Orthorhombic MgWMn2B4 from first principles

This crystal was derived from MgCrFe2B4 (Pmmm; itself a constructed crystal) by replacing Fe by Mn, then replacing Cr by W.

We optimised the atoms and lattice with plane-wave r2SCAN in our DFT code, keeping the symmetry. For comparison we relaxed it with the hybrid HSE06 (our DFT code) and PBEsol (our DFT code).

Computing times, on virtual CPUs of a shared AMD EPYC server
Method | k-points | One run
r2SCAN (our DFT code) | 12×12×4 | 95 s on 1 CPU
r2SCAN (VASP) | 12×12×4 | not given
PBEsol (our DFT code) | 12×12×4 | 69 s on 1 CPU
r2SCAN (our DFT code, second run) | 12×12×4 | 81 s on 1 CPU
OFR2 (VASP) | 12×12×4 | not given
HSE06 (our DFT code) | 10×10×3 | 66 s on 2 CPUs
HISS (our DFT code) | 10×10×3 | 71 s on 2 CPUs
PBEsol+DMFT (w2dynamics) | 12×12×4 | not given
One run is the wall time to compute the 8-atom cell from scratch, at fixed geometry with those k-points, plus any analysis of its bands, orbitals and charges, which differs between methods. DMFT's k-points and times are for primitive cells, which can have fewer atoms, and one run covers its bands and all the iterations of its loop.

The properties listed below are for a state with no moment on Mn. The formation energy's elemental references include antiferromagnetic fcc Mn. HSE06 tends to make a metal's bands too wide and its moments too large, so a GGA is often nearer to measurement. The density of states is a broadened average over interpolated bands, and can be 20% or more from the value at the Fermi level itself.

data_MgWMn2B4
_symmetry_space_group_name_H-M 'Pmmm'
_symmetry_Int_Tables_number 47
_cell_length_a 2.953
_cell_length_b 2.976
_cell_length_c 8.747
_cell_angle_alpha 90
_cell_angle_beta 90
_cell_angle_gamma 90
loop_
_atom_site_label
_atom_site_fract_x
_atom_site_fract_y
_atom_site_fract_z
B1 0 0 0.2791
B2 0.5 0 0.3921
Mg1 0 0 0
W1 0 0.5 0.5
Mn1 0.5 0.5 0.227

At 0 K, PBEsol finds no imaginary vibration at the zone centre.

Property | Method and value
Formation energy (eV/atom) | r2SCAN gives −0.180, HSE06 gives 0.179, PBEsol gives −0.332
Volume per atom (Å³) | r2SCAN gives 9.61, HSE06 gives 9.47, PBEsol gives 9.54
Bulk modulus (GPa) | r2SCAN gives 200, HSE06 gives 202, PBEsol gives 200
Density of states at E_F (states/eV per atom) | r2SCAN gives 0.46, HSE06 gives 0.24, PBEsol gives 0.52

It has no band gap in r2SCAN, and the states at the Fermi level are mainly Mn d. It has none in HSE06 or HISS either. Dynamical mean-field theory (PBEsol+DMFT in w2dynamics; U = 6 eV and J = 0.76 eV on Mn d) describes the paramagnet at 600 K. Such results depend on U and J. The paramagnet is a Fermi liquid. It has a mass enhancement of 1.8 and unscreened d moments of up to 0.8 μB.